Relaxed structures: P4/nmm SnO(001) on Cmcm DyCl3(001)

3 cells of SnO(001) on 2 of DyCl3(001), with [100] along [100]; the film is strained by +3.6% and −0.5% in the plane and −0.2% along its normal. The learned potential PET-MAD placed the film on the substrate, for up to three pairs of terminations. DFT then relaxed up to 6 Å on each side of the interface, with the rest of the substrate held and the rest of the film rigid, and the same atoms of each slab alone.

The interface (30 Cl, 10 Dy, 30 O and 30 Sn atoms), relaxed in r2SCAN+rVV10:
100
Lattice="3.7769 0 0 0 11.7985 0 0 0 60.48" pbc="T T F"
Cl 1.886 3.868 7.547
Cl 3.775 9.767 7.547
Cl 1.887 1.003 9.087
Cl 3.775 6.902 9.087
Dy 3.773 2.907 9.222
Dy 1.885 8.806 9.222
Cl 1.886 4.179 10.764
Cl 3.775 10.078 10.764
Cl 0.001 1.736 11.88
Cl 1.89 7.636 11.88
Dy 1.888 3.03 13.447
Cl 0 4.886 13.447
Dy 0 8.929 13.447
Cl 1.888 10.785 13.447
Cl 0 1.742 14.999
Cl 1.888 7.641 14.999
Cl 1.888 4.157 16.126
Cl 0 10.056 16.126
Cl 1.888 1.013 17.679
Dy 0 2.869 17.679
Cl 0 6.913 17.679
Dy 1.888 8.768 17.679
Cl 1.888 4.157 19.231
Cl 0 10.056 19.231
Cl 0 1.742 20.358
Cl 1.888 7.641 20.358
Dy 1.888 3.03 21.91
Cl 0 4.886 21.91
Dy 0 8.929 21.91
Cl 1.888 10.785 21.91
Cl 3.774 1.749 23.491
Cl 1.893 7.637 23.474
Cl 1.884 4.198 24.545
Cl 0.006 10.075 24.58
Dy 3.768 2.969 26.114
Dy 1.901 8.784 26.109
Cl 0.009 6.874 26.241
Cl 1.882 1.063 26.312
Cl 1.872 3.999 27.739
Cl 0.021 9.731 27.78
Sn 2.105 6.222 31.241
Sn 2.106 2.242 31.275
Sn 2.096 10.143 31.293
O 2.104 4.239 32.331
O 2.101 0.301 32.408
O 0.216 2.262 32.446
O 0.215 6.207 32.409
O 2.101 8.165 32.377
O 0.21 10.134 32.469
Sn 0.216 4.244 33.505
Sn 0.212 8.158 33.541
Sn 0.213 0.302 33.564
Sn 2.104 2.27 35.997
Sn 2.104 6.203 35.997
Sn 2.104 10.136 35.997
O 2.103 0.303 37.1
O 2.103 4.236 37.1
O 2.103 8.169 37.1
O 0.215 2.269 37.164
O 0.215 6.202 37.164
O 0.215 10.134 37.164
Sn 0.214 0.303 38.266
Sn 0.214 4.236 38.266
Sn 0.214 8.169 38.266
Sn 2.104 2.27 40.757
Sn 2.104 6.203 40.757
Sn 2.104 10.136 40.757
O 2.103 0.303 41.86
O 0.215 2.269 41.925
O 2.103 4.236 41.86
O 0.215 6.202 41.925
O 2.103 8.169 41.86
O 0.215 10.134 41.925
Sn 0.214 0.303 43.026
Sn 0.214 4.236 43.026
Sn 0.214 8.169 43.026
Sn 2.104 2.27 45.518
Sn 2.104 6.203 45.518
Sn 2.104 10.136 45.518
O 2.103 0.303 46.621
O 2.103 4.236 46.621
O 2.103 8.169 46.621
O 0.215 2.269 46.685
O 0.215 6.202 46.685
O 0.215 10.134 46.685
Sn 0.214 0.303 47.786
Sn 0.214 4.236 47.786
Sn 0.214 8.169 47.786
Sn 2.1 2.273 50.432
Sn 2.1 6.205 50.432
Sn 2.1 10.138 50.432
O 2.098 0.305 51.532
O 2.098 4.238 51.532
O 2.098 8.171 51.532
O 0.209 2.272 51.604
O 0.209 6.205 51.604
O 0.209 10.138 51.604
Sn 0.211 0.305 52.709
Sn 0.211 4.238 52.709
Sn 0.211 8.171 52.709

The strained slab of P4/nmm SnO(001) alone (30 O and 30 Sn atoms), relaxed in r2SCAN+rVV10:
60
Lattice="3.7769 0 0 0 11.7985 0 0 0 35.84" pbc="T T F"
Sn 2.112 2.28 7.281
Sn 2.116 6.216 7.28
Sn 2.114 10.147 7.278
O 2.113 0.314 8.384
O 2.117 4.249 8.382
O 2.112 8.183 8.384
O 0.223 2.281 8.454
O 0.227 6.215 8.453
O 0.226 10.146 8.451
Sn 0.225 0.313 9.552
Sn 0.229 4.248 9.552
Sn 0.224 8.181 9.552
Sn 2.115 2.281 12.024
Sn 2.115 6.214 12.024
Sn 2.115 10.147 12.024
O 2.114 0.314 13.127
O 2.114 4.247 13.127
O 2.114 8.18 13.127
O 0.226 2.28 13.191
O 0.226 6.213 13.191
O 0.226 10.145 13.191
Sn 0.225 0.314 14.293
Sn 0.225 4.247 14.293
Sn 0.225 8.18 14.293
Sn 2.115 2.281 16.784
Sn 2.115 6.214 16.784
Sn 2.115 10.147 16.784
O 2.114 0.314 17.887
O 2.114 4.247 17.887
O 2.114 8.18 17.887
O 0.226 2.28 17.951
O 0.226 6.213 17.951
O 0.226 10.145 17.951
Sn 0.225 0.314 19.053
Sn 0.225 4.247 19.053
Sn 0.225 8.18 19.053
Sn 2.115 2.281 21.544
Sn 2.115 6.214 21.544
Sn 2.115 10.147 21.544
O 2.114 0.314 22.647
O 2.114 4.247 22.647
O 2.114 8.18 22.647
O 0.226 2.28 22.711
O 0.226 6.213 22.711
O 0.226 10.145 22.711
Sn 0.225 0.314 23.813
Sn 0.225 4.247 23.813
Sn 0.225 8.18 23.813
Sn 2.11 2.284 26.459
Sn 2.11 6.216 26.459
Sn 2.11 10.149 26.459
O 2.108 0.316 27.559
O 0.22 2.283 27.631
O 2.108 4.249 27.559
O 0.22 6.216 27.631
O 2.108 8.182 27.559
O 0.22 10.149 27.631
Sn 0.222 0.316 28.735
Sn 0.222 4.249 28.735
Sn 0.222 8.182 28.735
